Relaxed structures: amorphous SiO2/HfO2 with an oxide layer of 75% La and 25% Ge

Each slab has the added oxide between SiO2 below and HfO2 above. Learned potentials melted, quenched and relaxed it. DFT then relaxed only its middle, for up to 12 steps.

A slab (Ge2Hf24La6O109Si24), relaxed in r2SCAN:
165
Lattice="10.5 0 0 0 10.5 0 0 0 29" pbc="T T F"
O 4.412 6.795 5.055
O 7.144 5.593 5.156
O 6.762 8.245 5.194
O 9.366 8.758 5.203
O 7.743 0.365 5.389
O 1.712 7.989 5.385
O 9.973 4.476 5.637
O 1.966 5.513 5.591
Si 6.051 6.814 5.57
Si 2.872 6.86 5.776
Si 7.913 9.271 5.784
O 7.751 3.126 5.934
Si 8.308 4.665 5.96
Si 0.274 8.526 6.023
O 5.55 1.588 6.065
Si 7.18 1.645 6.264
Si 0.908 4.649 6.497
O 0.64 10.018 6.514
O 3.124 0.401 6.615
O 1.903 3.441 7.02
Si 4.538 0.977 7.183
O 5.881 6.712 7.182
O 10.245 7.582 7.223
O 8.402 5.485 7.357
O 3.268 7.054 7.353
O 7.734 9.245 7.432
Si 1.796 0.036 7.485
O 4.245 4.676 7.558
O 7.498 1.3 7.842
O 0.429 5.288 7.929
Si 4.544 6.226 7.94
Si 3.195 3.532 8.032
Si 9.655 6.299 8.008
O 5.365 10.351 8.033
O 4.045 2.17 8.14
O 1.057 1.199 8.38
Si 6.973 10.341 8.391
O 2.264 9.379 8.531
O 4.647 6.482 9.525
O 9.287 6.636 9.531
O 2.857 3.9 9.569
O 7.513 9.986 9.829
Si 0.855 1.243 10.001
Si 2.579 9.488 10.137
O 4.151 9.096 10.239
O 9.949 0.49 10.377
O 2.212 0.523 10.558
O 0.837 2.708 10.642
Si 4.863 7.704 10.616
La 7.456 5.787 10.783
O 6.422 7.753 10.846
Si 1.933 3.895 10.896
Si 8.498 0.042 10.964
O 1.189 5.266 11.097
O 1.772 8.641 11.229
O 7.486 3.7 11.383
La 0.152 7.075 11.61
O 7.603 1.154 11.671
O 4.218 7.19 12.041
O 8.78 9.367 12.08
O 2.843 3.616 12.27
Si 7.942 2.571 12.375
O 9.487 2.41 12.841
O 8.687 6.084 12.853
Si 5.158 7.619 13.3
O 5.825 9.059 13.259
O 2.061 1.383 13.426
Si 2.557 2.909 13.697
O 6.139 6.369 13.738
O 1.23 7.254 13.695
Si 8.946 9.617 13.69
O 7.083 2.67 13.798
La 2.325 9.45 13.944
O 10.461 10.154 13.855
Hf 0.134 1.705 14.3
O 8.015 0.299 14.394
O 1.216 3.454 14.506
O 8.53 8.31 14.502
O 4.146 7.687 14.617
Hf 8.096 6.353 14.681
O 3.773 3.069 14.827
Si 7.711 1.839 15.03
O 3.982 0.103 15.163
Si 1.031 6.75 15.199
La 4.597 5.541 15.424
O 10.063 6.004 15.438
La 6.095 9.526 15.436
O 9.125 2.367 15.575
O 2.183 5.718 15.787
O 1.199 0.938 15.942
O 6.895 4.803 16.001
O 1.294 8.146 16.041
O 6.572 1.476 16.155
Hf 4.005 1.626 16.341
O 6.844 7.524 16.354
La 0.751 4.203 16.888
O 4.858 0.118 17.687
Ge 1.033 0.881 17.695
O 2.568 2.27 17.664
O 5.131 2.832 17.799
O 5.15 6.075 17.822
Hf 6.576 4.416 17.921
O 10.332 9.871 17.863
O 10.364 2.243 17.952
O 0.376 6.358 17.996
Hf 1.231 8.267 18.049
O 7.377 9.732 18.126
O 2.248 10.1 18.111
Hf 6.788 7.68 18.337
Hf 6.679 1.152 18.351
O 7.87 3.026 18.544
O 7.846 5.854 18.502
O 2.964 7.865 19.008
O 2.794 4.598 19.222
Hf 3.781 2.835 19.45
Hf 3.87 10.011 19.406
Hf 4.001 6.161 19.477
Hf 9.562 6.265 19.462
Hf 9.154 9.778 19.475
Ge 9.464 2.466 19.554
O 8.301 7.937 19.636
O 8.208 1.041 19.738
O 10.132 4.255 19.737
O 5.404 7.98 19.817
O 5.467 1.018 19.928
O 5.387 4.475 19.886
O 0.229 8.08 19.895
O 0.128 0.994 19.975
O 2.953 1.115 19.983
O 9.492 2.73 21.537
O 9.491 6.229 21.537
O 9.49 9.729 21.537
O 4.238 2.731 21.561
O 4.237 6.231 21.559
O 4.237 9.73 21.561
O 1.52 2.723 21.746
O 6.765 2.733 21.744
O 1.519 6.225 21.743
O 6.764 6.23 21.745
O 1.52 9.726 21.746
O 6.762 9.731 21.747
Hf 0.405 0.975 22.025
Hf 5.65 0.982 22.042
Hf 0.405 4.475 22.022
Hf 5.65 4.48 22.043
Hf 0.404 7.976 22.022
Hf 5.65 7.979 22.042
Hf 2.985 2.724 23.144
Hf 8.242 2.73 23.124
Hf 2.984 6.225 23.142
Hf 8.242 6.229 23.124
Hf 2.985 9.724 23.144
Hf 8.241 9.729 23.124
O 4.28 0.978 23.516
O 9.533 0.979 23.492
O 4.28 4.478 23.518
O 9.536 4.476 23.492
O 4.28 7.976 23.517
O 9.534 7.98 23.491
O 1.837 0.974 23.565
O 7.094 0.982 23.559
O 1.837 4.475 23.559
O 7.096 4.481 23.56
O 1.837 7.974 23.56
O 7.095 7.979 23.559

A slab (Ge2Hf24La6O109Si24), relaxed in r2SCAN:
165
Lattice="10.5 0 0 0 10.5 0 0 0 29" pbc="T T F"
O 4.008 6.889 5.099
O 0.987 2.714 5.237
O 1.86 5.415 5.225
O 1.375 8.033 5.283
O 0.278 0.039 5.429
O 5.607 4.732 5.469
O 6.736 7.254 5.484
O 9.162 8.438 5.637
Si 2.464 6.873 5.696
O 5.872 1.86 5.82
Si 5.41 6.345 5.793
Si 0.933 4.253 5.859
Si 0.179 8.973 5.936
O 9.908 4.815 5.964
Si 1.073 1.298 6.089
O 6.916 9.828 6.082
O 2.594 0.757 6.31
Si 6.163 3.413 6.287
O 7.766 3.491 6.305
Si 7.649 8.38 6.275
Si 6.219 0.589 6.817
Si 8.824 4.387 7.105
O 2.664 7.051 7.316
O 1.383 4.031 7.388
O 5.21 6.527 7.392
O 4.829 0.07 7.513
O 0.377 8.959 7.534
O 0.527 1.597 7.619
Si 3.307 0.58 7.765
O 5.564 3.476 7.787
O 8.032 5.595 7.785
O 7.292 1.156 7.929
O 7.77 8.082 7.885
Si 3.836 6.4 8.243
O 9.531 3.603 8.345
O 3.392 2.081 8.387
Si 0.557 3.048 8.367
O 3.46 4.846 8.365
Si 4.21 3.451 8.651
O 2.446 10.055 8.727
Si 7.907 6.806 8.836
Si 0.983 9.416 8.978
Si 7.379 0.7 9.523
O 0.241 0.162 9.696
O 4.027 7.14 9.654
O 1.183 3.16 9.826
O 6.618 6.587 9.774
O 9.149 6.966 9.799
O 8.284 9.861 9.94
O 0.917 8.203 10.062
O 4.736 3.531 10.202
O 5.989 0.448 10.323
O 8.488 1.686 10.272
Si 9.437 0.363 10.575
Si 5.341 7.057 10.601
O 0.602 5.667 10.718
Si 10.408 7.122 10.786
Si 1.183 4.209 11.074
O 5.593 8.424 11.391
Si 4.277 4.342 11.513
O 2.71 4.531 11.479
Si 5.463 10.072 11.62
O 5.075 5.809 11.661
O 3.95 10.424 11.916
O 9.936 0.218 12.091
O 0.383 3.494 12.239
O 9.93 7.503 12.289
O 4.717 3.6 12.871
O 6.416 10.316 12.953
Ge 9.57 0.684 13.712
O 3.313 6.453 13.754
La 2.723 10.436 13.781
O 8.468 2.006 13.947
La 9.87 4.196 14.016
O 8.203 5.762 14.086
La 5.47 6.32 14.187
Hf 9.173 7.501 14.207
O 7.099 8.128 14.255
Si 4.21 3.153 14.372
Si 6.299 9.548 14.412
O 0.548 1.227 14.493
O 2.603 3.096 14.512
O 9.276 9.672 14.551
O 4.781 1.661 14.697
O 0.499 6.217 14.713
O 1.637 8.667 14.682
O 4.748 9.168 14.777
Ge 2.096 7.008 14.858
O 5.165 4.126 15.298
La 6.844 2.267 15.567
O 6.826 10.455 15.683
Hf 1.512 2.284 16.037
O 2.566 0.651 16.145
O 9.96 3.131 16.227
O 9.154 7.573 16.307
O 3.124 6.835 16.378
La 9.604 9.985 16.89
La 4.444 10.267 17.075
O 2.522 3.624 17.164
O 5.625 1.953 17.731
O 5.701 8.153 17.769
O 8.309 1.356 18.034
O 0.595 1.596 17.974
O 0.535 8.383 18.015
Hf 4.058 6.931 18.07
Hf 9.571 3.037 18.16
O 5.066 5.036 18.183
O 10.313 5.061 18.186
Hf 9.487 7.023 18.151
Hf 3.981 3.194 18.355
O 3.279 8.783 18.63
O 8.48 8.853 18.628
O 3.33 1.272 18.769
O 7.78 3.61 19.04
O 7.762 6.458 19.109
Hf 6.772 1.683 19.323
O 2.548 6.414 19.317
Hf 6.74 8.388 19.422
Hf 6.453 5.05 19.636
Hf 1.621 8.412 19.628
Hf 1.652 1.576 19.706
Hf 1.199 5.009 19.656
O 2.579 3.51 19.811
O 6.092 10.316 19.784
O 0.077 3.158 20.011
O 5.439 3.196 20.056
O 0.143 6.824 20.073
O 5.375 6.83 20.062
O 0.869 10.25 20.104
O 8.889 5.018 21.649
O 8.885 8.527 21.65
O 3.635 1.513 21.664
O 8.886 1.516 21.652
O 3.635 5.012 21.664
O 3.631 8.52 21.664
O 6.163 5.017 21.85
O 0.917 1.517 21.855
O 6.163 1.514 21.858
O 0.917 5.014 21.852
O 0.914 8.518 21.857
O 6.161 8.517 21.851
Hf 5.05 3.265 22.144
Hf 10.303 3.265 22.135
Hf 5.049 6.766 22.145
Hf 10.304 6.766 22.133
Hf 5.047 10.266 22.147
Hf 10.301 10.269 22.137
Hf 2.387 1.514 23.25
Hf 7.641 1.515 23.24
Hf 2.386 5.012 23.248
Hf 7.639 5.017 23.234
Hf 7.638 8.517 23.236
Hf 2.385 8.515 23.25
O 3.683 3.261 23.62
O 8.934 3.268 23.605
O 3.684 6.764 23.62
O 8.936 6.769 23.602
O 3.683 10.265 23.625
O 8.934 10.269 23.613
O 1.239 3.266 23.671
O 6.494 3.269 23.665
O 1.241 6.763 23.666
O 6.495 6.768 23.664
O 1.239 10.267 23.671
O 6.493 10.264 23.669

A slab (Ge2Hf24La6O109Si24), relaxed in r2SCAN:
165
Lattice="10.5 0 0 0 10.5 0 0 0 30" pbc="T T F"
O 7.545 0.778 5.493
O 10.329 0.141 5.609
O 1.851 8.677 5.721
O 4.796 1.503 5.837
O 2.401 5.958 5.939
O 2.276 0.732 5.987
O 6.737 3.185 6.005
Si 8.825 0.057 6.222
O 4.416 7.71 6.222
O 8.548 8.969 6.216
Si 6.364 1.635 6.25
Si 1.202 10.078 6.314
O 6.147 5.694 6.417
Si 2.773 7.508 6.374
O 2.776 3.269 6.497
Si 3.366 1.736 6.604
Si 2.027 4.667 6.907
O 0.393 4.509 6.953
Si 6.69 4.343 7.117
O 9.346 6.672 7.158
Si 5.548 6.995 7.178
Si 8.456 7.984 7.482
O 8.212 4.478 7.66
O 6.854 7.806 7.691
O 8.913 0.657 7.754
O 6.475 1.238 7.832
Si 9.656 5.201 7.769
O 0.888 9.844 7.905
O 2.497 7.604 7.974
O 3.584 1.217 8.12
O 5.593 3.934 8.26
O 2.55 5.073 8.395
O 4.798 6.534 8.539
Si 7.773 1.135 8.816
O 9.142 8.653 8.787
Si 3.217 6.475 8.885
Si 0.05 9.358 9.207
O 10.115 5.268 9.316
O 7.461 2.594 9.581
Si 3.57 1.41 9.69
Si 5.998 3.333 9.716
O 4.59 2.599 9.996
O 7.667 0.122 10.062
O 10.432 0.238 10.126
O 2.07 1.687 10.19
O 3.217 6.554 10.439
O 0.63 8.324 10.383
O 4.143 0.279 10.716
Si 10.132 5.031 10.923
O 5.955 4.331 11.016
Si 1.076 0.828 11.139
O 9.55 3.541 11.234
O 1.207 5.076 11.435
Si 7.475 0.315 11.69
Si 2.48 6.011 11.741
O 6.221 1.353 11.929
O 9.38 6.079 11.856
O 1.733 10.053 11.902
Si 1.044 8.573 11.979
Si 4.671 1.002 12.091
O 8.669 1.223 12.316
O 0.627 1.828 12.326
Ge 4.839 3.97 12.338
O 2.148 7.444 12.409
O 7.132 9.452 12.416
O 3.987 2.437 12.515
Si 9.643 2.497 12.472
O 3.549 5.135 12.578
O 0.101 8.51 13.312
O 4.35 10.488 13.311
O 5.857 4.162 13.735
O 9.589 3.218 13.922
La 9.668 6.29 14.043
La 5.982 8.605 14.219
O 7.287 6.298 14.468
Si 3.652 0.325 14.79
O 2.049 0.616 14.778
Si 6.007 5.386 14.806
O 4.683 6.383 14.753
O 1.607 6.456 14.788
O 4.497 1.577 15.344
La 1.251 2.769 15.437
O 3.763 9.347 15.438
O 7.506 9.507 15.441
Ge 3.107 5.949 15.484
La 1.381 8.854 15.463
O 3.253 4.228 15.71
La 8.305 3.12 16.122
O 6.101 4.552 16.203
O 9.992 4.721 16.158
O 9.841 7.905 16.515
O 10.116 1.61 16.712
Hf 4.691 2.965 16.744
O 6.387 7.403 16.908
O 2.978 6.88 16.978
O 6.548 2.006 17.079
Hf 8.018 8.612 17.069
O 2.741 2.157 17.213
La 10.085 6.005 18.054
O 8.143 10.272 18.199
O 7.95 4.672 18.322
Hf 6.49 6.187 18.439
O 1.361 10.142 18.372
Hf 9.975 0.802 18.549
O 1.643 4.777 18.51
O 4.669 4.821 18.453
O 4.679 10.334 18.591
O 4.755 2.253 18.688
Hf 3.095 6.195 18.839
O 8.123 7.282 18.795
Hf 2.928 1.148 18.86
Hf 6.604 1.095 18.905
O 8.573 2.118 19.138
O 0.886 2.037 19.332
O 4.852 7.315 19.418
O 1.5 7.353 19.443
Hf 1.395 3.728 20.189
Hf 4.784 3.663 20.189
Hf 8.11 3.798 20.154
Hf 1.216 9.149 20.16
Hf 4.859 9.164 20.15
O 3.073 2.491 20.42
O 6.486 2.522 20.398
O 10.012 4.639 20.477
O 10.12 10.225 20.47
O 6.481 5.084 20.55
O 2.997 10.061 20.585
O 6.43 10.242 20.566
O 3.09 5.064 20.659
O 1.267 3.798 22.293
O 4.769 3.798 22.29
O 8.271 3.8 22.288
O 1.26 9.05 22.286
O 4.77 9.048 22.286
O 8.28 9.05 22.286
O 1.268 1.077 22.48
O 4.769 1.073 22.481
O 8.271 1.077 22.477
O 1.266 6.324 22.482
O 4.767 6.323 22.483
O 8.268 6.326 22.477
Hf 3.015 5.209 22.776
Hf 6.518 5.21 22.772
Hf 10.016 5.207 22.773
Hf 3.016 10.463 22.769
Hf 6.521 10.461 22.767
Hf 10.019 10.458 22.771
Hf 1.268 2.543 23.875
Hf 4.769 2.545 23.872
Hf 8.271 2.543 23.871
Hf 1.265 7.797 23.87
Hf 4.768 7.796 23.869
Hf 8.27 7.796 23.868
O 3.018 3.838 24.248
O 6.52 3.838 24.243
O 10.014 3.835 24.247
O 3.014 9.089 24.237
O 6.521 9.088 24.237
O 10.019 9.087 24.248
O 3.018 1.397 24.296
O 6.52 1.396 24.295
O 10.018 1.392 24.298
O 3.017 6.649 24.297
O 6.518 6.648 24.296
O 10.015 6.644 24.298

A slab (Ge2Hf24La6O109Si24), relaxed in r2SCAN:
165
Lattice="10.5 0 0 0 10.5 0 0 0 29" pbc="T T F"
O 6.318 6.711 5.042
O 3.939 5.173 5.065
O 8.316 8.392 5.221
O 1.421 1.264 5.296
O 9.181 1.003 5.362
O 1.202 4.577 5.361
O 3.978 0.631 5.497
O 5.67 9.144 5.529
O 0.269 9.429 5.497
O 8.992 4.563 5.559
O 10.44 6.802 5.568
O 6.534 1.057 5.721
Si 5.37 5.598 5.734
Si 6.825 8.054 5.803
Si 0.126 0.5 5.88
O 6.305 4.277 5.89
Si 9.786 8.22 5.927
Si 2.709 4.539 5.953
Si 10.389 5.257 6.041
Si 5.329 0.082 6.171
Si 2.78 1.459 6.165
O 3.137 3.019 6.25
Si 7.97 1.132 6.444
Si 7.769 4.099 6.549
O 8.038 2.604 7.079
O 4.993 6.322 7.134
O 2.613 5.385 7.337
O 7.034 8.044 7.432
O 0.086 0.824 7.492
O 9.595 8.329 7.542
O 8.042 10.459 7.555
O 2.591 0.856 7.666
O 10.423 5.112 7.676
O 5.168 0.045 7.794
O 7.86 4.992 7.898
Si 8.206 8.943 8.121
Si 3.793 6.082 8.178
Si 1.27 0.757 8.593
O 3.101 7.492 8.716
Si 9.235 4.966 8.768
O 1.522 9.697 9.03
Si 5.053 0.015 9.36
O 4.298 5.357 9.509
O 9.32 3.616 9.658
Si 2.594 8.684 9.68
O 7.762 8.895 9.657
O 1.216 1.783 9.804
O 9.195 6.233 9.752
O 3.989 9.563 9.981
O 5.857 0.981 10.239
O 5.689 3.468 10.476
O 6.685 5.931 10.511
Si 5.353 5.019 10.695
O 10.017 9.234 10.701
Si 8.197 6.095 11.032
O 1.964 8.323 11.125
Si 8.476 8.966 11.139
Si 9.018 3.3 11.238
Si 6.14 2.196 11.39
Si 1.228 1.851 11.479
O 7.762 2.329 11.482
Si 0.748 9.253 11.781
O 1.254 0.288 11.929
O 10.27 2.518 11.875
O 8.703 4.792 11.874
O 8.398 7.451 11.868
O 2.389 2.658 12.148
O 7.809 10.017 12.071
O 4.8 5.274 12.183
O 5.38 2.026 12.74
O 0.133 8.772 13.157
Ge 5.078 5.973 13.803
La 8.826 0.106 14.069
La 3.671 3.059 14.076
O 5.949 7.388 14.066
O 3.369 5.788 14.209
La 9.847 6.821 14.362
O 5.838 4.619 14.68
O 8.845 4.564 14.733
O 0.962 5.174 15.007
O 0.038 0.979 15.286
O 1.556 7.614 15.288
O 6.949 10.477 15.261
Si 2.219 6.138 15.376
O 9.127 8.653 15.526
Ge 7.368 4.45 15.653
O 4.63 2.282 16.002
O 2.215 3.01 16.116
La 10.456 3.192 16.15
La 6.471 8.325 16.169
O 7.407 2.829 16.291
La 0.866 9.633 16.432
Hf 6.149 1.149 16.615
O 2.97 5.822 16.743
O 4.837 9.879 16.727
O 7.598 5.839 16.754
Hf 3.393 2.605 17.661
O 2.423 0.699 17.882
O 7.388 0.52 18.124
O 10.056 4.716 18.1
O 10.267 0.527 18.189
O 2.472 8.153 18.249
O 5.027 7.774 18.266
O 7.66 8.095 18.314
O 10.181 8.054 18.309
O 4.907 1.254 18.403
O 4.48 4.363 18.389
Hf 8.831 6.318 18.501
Hf 3.793 9.745 18.493
Hf 3.598 6.298 18.558
Hf 8.781 9.727 18.863
O 1.883 2.965 19.079
O 7.22 2.859 19.617
Hf 0.985 1.024 19.696
O 7.26 5.977 19.682
O 1.974 6.062 19.718
Hf 0.613 4.397 19.832
Hf 1.065 8.051 19.845
Hf 6.294 1.126 19.908
Hf 5.911 4.293 19.899
Hf 6.252 7.913 19.901
O 2.117 9.835 20.027
O 4.883 9.631 20.205
O 9.964 6.226 20.277
O 4.799 6.252 20.34
O 7.4 9.716 20.305
O 10.224 2.642 20.367
O 10.13 9.68 20.377
O 4.824 2.654 20.463
O 0.751 0.936 21.985
O 6.002 0.937 21.988
O 0.752 4.445 21.983
O 6.002 4.442 21.987
O 0.754 7.943 21.984
O 6.003 7.942 21.987
O 3.475 0.946 22.181
O 8.724 0.947 22.181
O 3.475 4.445 22.182
O 8.723 4.446 22.179
O 3.475 7.945 22.18
O 8.726 7.944 22.18
Hf 4.589 2.696 22.474
Hf 9.838 2.697 22.47
Hf 4.59 6.197 22.471
Hf 9.84 6.195 22.468
Hf 4.59 9.695 22.47
Hf 9.84 9.696 22.468
Hf 2.004 0.942 23.57
Hf 7.255 0.943 23.572
Hf 2.003 4.444 23.569
Hf 7.255 4.444 23.572
Hf 2.004 7.944 23.569
Hf 7.256 7.944 23.571
O 0.712 2.697 23.939
O 5.961 2.694 23.945
O 0.711 6.197 23.941
O 5.961 6.198 23.943
O 0.711 9.695 23.941
O 5.962 9.696 23.943
O 3.152 2.694 23.997
O 8.403 2.696 23.997
O 3.152 6.194 23.995
O 8.403 6.193 23.995
O 3.152 9.695 23.994
O 8.403 9.694 23.994

A slab (Ge2Hf24La6O109Si24), relaxed in r2SCAN:
165
Lattice="10.5 0 0 0 10.5 0 0 0 30" pbc="T T F"
O 1.486 5.811 5.439
O 1.448 0.438 5.732
O 2.027 2.975 5.695
O 0.643 8.482 5.795
O 9.312 0.175 6.113
O 3.98 1.221 6.11
O 10.128 4.132 6.191
Si 1.259 4.335 6.152
O 6.756 0.891 6.276
Si 1.515 7.2 6.348
Si 2.407 1.551 6.428
O 5.111 9.277 6.356
Si 0.287 9.986 6.354
O 3.102 7.544 6.561
Si 5.26 0.381 6.681
Si 8.188 0.898 7.088
Si 4.492 8.036 7.239
O 8.543 2.497 7.414
Si 9.067 4.085 7.447
O 7.865 5.227 7.368
O 5.612 6.841 7.435
O 1.867 4.511 7.655
O 0.76 6.857 7.754
O 0.387 9.993 7.978
O 2.063 1.444 8.059
Si 6.961 6.324 8.234
O 5.217 0.581 8.281
O 8.077 10.421 8.433
Si 0.943 5.465 8.575
O 10.018 4.666 8.698
O 7.754 7.709 8.666
O 4.125 8.691 8.696
Si 0.948 0.635 8.979
Si 7.733 9.164 9.436
Si 4.861 9.972 9.389
O 10.32 1.711 9.484
O 6.768 5.499 9.644
O 1.471 5.907 10.011
O 6.242 9.442 10.018
O 1.348 10.3 10.281
O 8.479 3.544 10.446
O 3.86 10.392 10.529
Si 9.475 2.299 10.759
O 8.659 9.176 10.777
Si 7.589 4.85 10.91
Si 2.539 9.705 11.151
O 2.429 8.106 11.344
O 8.545 1.176 11.446
Si 1.821 6.577 11.432
O 8.546 5.998 11.575
O 0.148 2.709 11.83
O 3.254 2.696 11.979
O 6.534 4.299 12.014
O 2.96 5.543 11.972
Si 8.723 10.18 12.084
O 0.519 6.649 12.387
O 2.628 0.04 12.556
O 5.204 1.023 12.588
Si 3.151 4.14 12.749
Si 3.65 1.359 12.849
Si 9.512 6.168 12.887
O 10.062 10.054 12.928
O 7.403 10.007 13.109
O 5.795 6.534 13.218
Si 0.197 3.349 13.303
O 9.714 4.607 13.376
Si 5.95 4.966 13.389
O 1.728 3.99 13.588
Si 6.097 0.298 13.746
O 4.465 4.268 13.682
O 8.985 7.082 14.097
O 3.251 1.546 14.398
La 1.12 0.119 14.524
O 0.001 2.324 14.542
O 6.954 4.633 14.634
O 5.163 9.755 14.562
O 6.523 1.362 14.884
La 6.46 7.782 14.922
O 4.48 7.183 15.896
O 10.204 9.723 15.95
La 8.501 0.94 16.047
La 1.387 4.287 16.058
Ge 7.96 4.661 16.087
O 9.688 4.97 16.052
La 4.397 0.988 16.392
La 9.743 7.594 16.5
O 2.643 9.501 16.633
O 1.85 6.582 16.739
Ge 3.175 7.809 16.73
O 7.447 9.525 16.736
O 7.639 3.085 16.812
O 7.474 6.22 16.809
O 2.414 2.514 16.894
O 6.022 1.018 18.387
O 8.564 0.994 18.541
O 0.815 4.421 18.494
O 0.833 0.908 18.599
O 6.045 4.481 18.631
O 3.353 7.842 18.551
O 6.076 7.939 18.645
O 8.635 7.912 18.616
O 0.795 7.997 18.623
O 3.382 0.853 18.665
O 3.265 4.506 18.7
O 8.548 4.519 18.768
Hf 7.244 9.658 18.769
Hf 2.051 2.641 18.916
Hf 7.27 2.795 18.895
Hf 1.963 6.144 19
Hf 7.209 6.2 18.959
Hf 1.946 9.744 18.958
Hf 9.884 0.952 20.123
Hf 4.663 4.457 20.148
Hf 4.729 0.966 20.167
Hf 9.918 4.424 20.169
Hf 4.701 7.958 20.177
Hf 9.895 7.977 20.198
O 0.523 2.692 20.343
O 5.786 9.748 20.315
O 5.802 2.689 20.363
O 0.512 6.173 20.382
O 5.753 6.206 20.446
O 0.531 9.727 20.438
O 8.496 9.702 20.523
O 3.281 2.664 20.582
O 8.501 2.675 20.581
O 3.229 6.269 20.606
O 8.483 6.277 20.629
O 3.228 9.611 20.568
O 4.389 0.95 22.278
O 9.636 0.96 22.266
O 4.393 4.453 22.276
O 9.638 4.457 22.27
O 4.394 7.945 22.281
O 9.641 7.954 22.271
O 1.863 0.946 22.462
O 7.109 0.96 22.47
O 1.863 4.445 22.464
O 7.111 4.462 22.475
O 1.867 7.944 22.469
O 7.111 7.957 22.473
Hf 2.979 2.697 22.756
Hf 8.225 2.71 22.755
Hf 2.981 6.193 22.759
Hf 8.227 6.209 22.759
Hf 2.979 9.696 22.761
Hf 8.224 9.709 22.753
Hf 0.389 0.948 23.85
Hf 5.641 0.955 23.864
Hf 0.391 4.446 23.854
Hf 5.64 4.455 23.866
Hf 0.391 7.946 23.855
Hf 5.642 7.953 23.868
O 4.346 2.705 24.233
O 9.597 2.705 24.226
O 4.343 6.197 24.241
O 9.595 6.204 24.232
O 4.343 9.702 24.239
O 9.594 9.709 24.224
O 1.538 2.694 24.277
O 6.789 2.707 24.286
O 1.536 6.193 24.278
O 6.789 6.209 24.292
O 1.534 9.695 24.278
O 6.786 9.707 24.283

A slab (Ge2Hf24La6O109Si24), relaxed in r2SCAN:
165
Lattice="10.5 0 0 0 10.5 0 0 0 29" pbc="T T F"
O 3.78 10.468 5.03
O 1.109 0.936 5.109
O 9.047 0.356 5.32
O 6.567 9.819 5.289
O 8.426 7.992 5.447
Si 2.573 0.771 5.79
Si 8.095 9.594 5.821
Si 10.237 1.318 5.944
O 6.473 6.124 5.946
O 10.096 2.97 5.954
Si 5.128 10.182 5.954
O 3.135 2.263 6.128
O 8.878 5.301 6.193
Si 7.968 6.648 6.303
O 5.051 3.951 6.474
O 5.435 1.147 6.636
O 4.681 8.892 6.84
Si 4.541 2.48 6.924
Si 9.962 4.317 6.916
Si 5.628 5.337 7.097
O 0.673 5.413 7.196
O 2.347 10.496 7.225
O 8.275 9.634 7.434
O 10.433 0.871 7.499
O 2.32 7.533 7.614
O 4.578 6.407 7.704
O 7.896 7.128 7.872
Si 3.906 7.888 7.853
Si 0.96 6.769 8.09
O 10.276 7.886 8.077
Si 1.273 0.52 8.33
O 6.603 4.826 8.295
O 9.624 3.639 8.363
Si 8.754 8.41 8.386
O 4.354 2.448 8.531
O 1.845 1.752 9.159
O 2.597 4.105 9.195
O 4.146 8.675 9.22
O 1.034 9.828 9.436
Si 3.14 2.61 9.592
O 1.345 6.456 9.619
Si 6.69 5.236 9.871
O 8.502 8.713 9.948
Si 9.416 3.714 9.968
Si 1.75 5.014 10.166
O 6.849 6.779 10.336
O 7.991 4.377 10.367
O 5.213 4.941 10.535
O 0.247 4.498 10.576
O 9.503 2.279 10.689
Si 4.213 8.934 10.795
Si 7.977 7.672 11.119
Si 1.286 9.617 11.054
O 3.368 2.365 11.181
O 5.524 9.773 11.241
O 2.922 9.796 11.258
O 2.722 5.309 11.445
O 4.189 7.429 11.398
Si 4.311 5.837 11.564
O 0.413 0.309 11.707
O 9.076 6.707 11.681
Si 10.329 1.761 11.994
O 1.003 8.333 11.967
O 1.048 2.777 12.356
O 7.369 8.455 12.432
Si 2.623 2.347 12.705
La 0.487 6.133 12.674
Si 6.192 9.59 12.74
O 4.883 5.606 13.05
O 7.11 0.318 13.3
O 9.382 1.725 13.294
O 2.52 1.026 13.593
O 3.236 3.528 13.587
O 5.017 9.166 13.721
Si 7.977 1.433 14.143
La 2.671 9.201 14.245
O 7.214 2.825 14.272
Ge 3.666 5.092 14.275
O 2.276 6.143 14.274
O 9.662 5.707 14.41
La 7.18 4.899 14.938
La 8.915 8.855 14.955
O 0.587 9.729 15.036
O 8.601 0.715 15.465
O 4.77 4.684 15.538
O 6.743 8.337 15.609
La 0.589 1.488 15.725
O 1.167 3.76 15.952
O 3.858 7.664 15.996
Ge 5.162 8.874 16.053
O 4.142 10.345 16.066
Hf 0.065 5.39 16.22
O 8.801 4.212 16.431
O 9.399 7.215 16.461
La 3.341 3.749 17.359
O 1.833 5.965 17.526
O 2.17 1.586 17.582
O 5.039 8.903 17.945
O 10.123 1.903 18.012
O 4.805 1.964 18.031
O 2.412 9.073 18.033
O 4.645 5.652 18.078
Hf 3.413 7.28 18.078
O 7.703 9.157 18.107
Hf 3.634 0.255 18.164
O 7.602 1.935 18.172
O 10.185 9.226 18.19
O 9.883 5.484 18.269
Hf 8.854 3.568 18.361
Hf 8.977 7.537 18.377
Hf 8.748 0.305 18.632
O 7.206 4.103 19.281
O 7.261 7.031 19.349
O 2.002 3.807 19.365
Hf 1.048 1.997 19.545
Hf 6.067 2.066 19.557
Hf 0.97 5.547 19.577
Hf 6.234 8.981 19.604
Hf 1.113 9.083 19.622
Hf 5.836 5.54 19.658
O 2.196 0.349 19.817
O 2.132 7.21 19.757
O 4.847 0.192 19.934
O 7.335 0.258 20.026
O 10.135 0.353 20.118
O 4.86 3.737 20.129
O 10.044 3.652 20.054
O 10.12 7.346 20.053
O 4.795 7.386 20.065
O 0.752 2.029 21.722
O 6.005 2.03 21.727
O 0.755 5.525 21.72
O 6.005 5.531 21.728
O 0.754 9.027 21.721
O 6.008 9.026 21.726
O 3.48 2.032 21.924
O 8.725 2.03 21.915
O 3.478 5.533 21.922
O 8.728 5.533 21.915
O 3.477 9.034 21.924
O 8.729 9.03 21.916
Hf 4.593 0.282 22.215
Hf 9.843 0.282 22.203
Hf 4.594 3.784 22.212
Hf 9.842 3.781 22.201
Hf 4.592 7.284 22.214
Hf 9.844 7.281 22.202
Hf 2.006 2.031 23.308
Hf 7.259 2.029 23.309
Hf 2.006 5.529 23.308
Hf 7.261 5.531 23.309
Hf 2.004 9.03 23.309
Hf 7.261 9.028 23.309
O 0.713 0.281 23.677
O 3.153 0.282 23.739
O 5.967 0.28 23.684
O 8.409 0.28 23.731
O 0.712 3.782 23.676
O 3.154 3.781 23.736
O 5.966 3.784 23.684
O 8.407 3.781 23.728
O 0.712 7.281 23.677
O 3.152 7.282 23.737
O 5.966 7.286 23.684
O 8.409 7.279 23.732
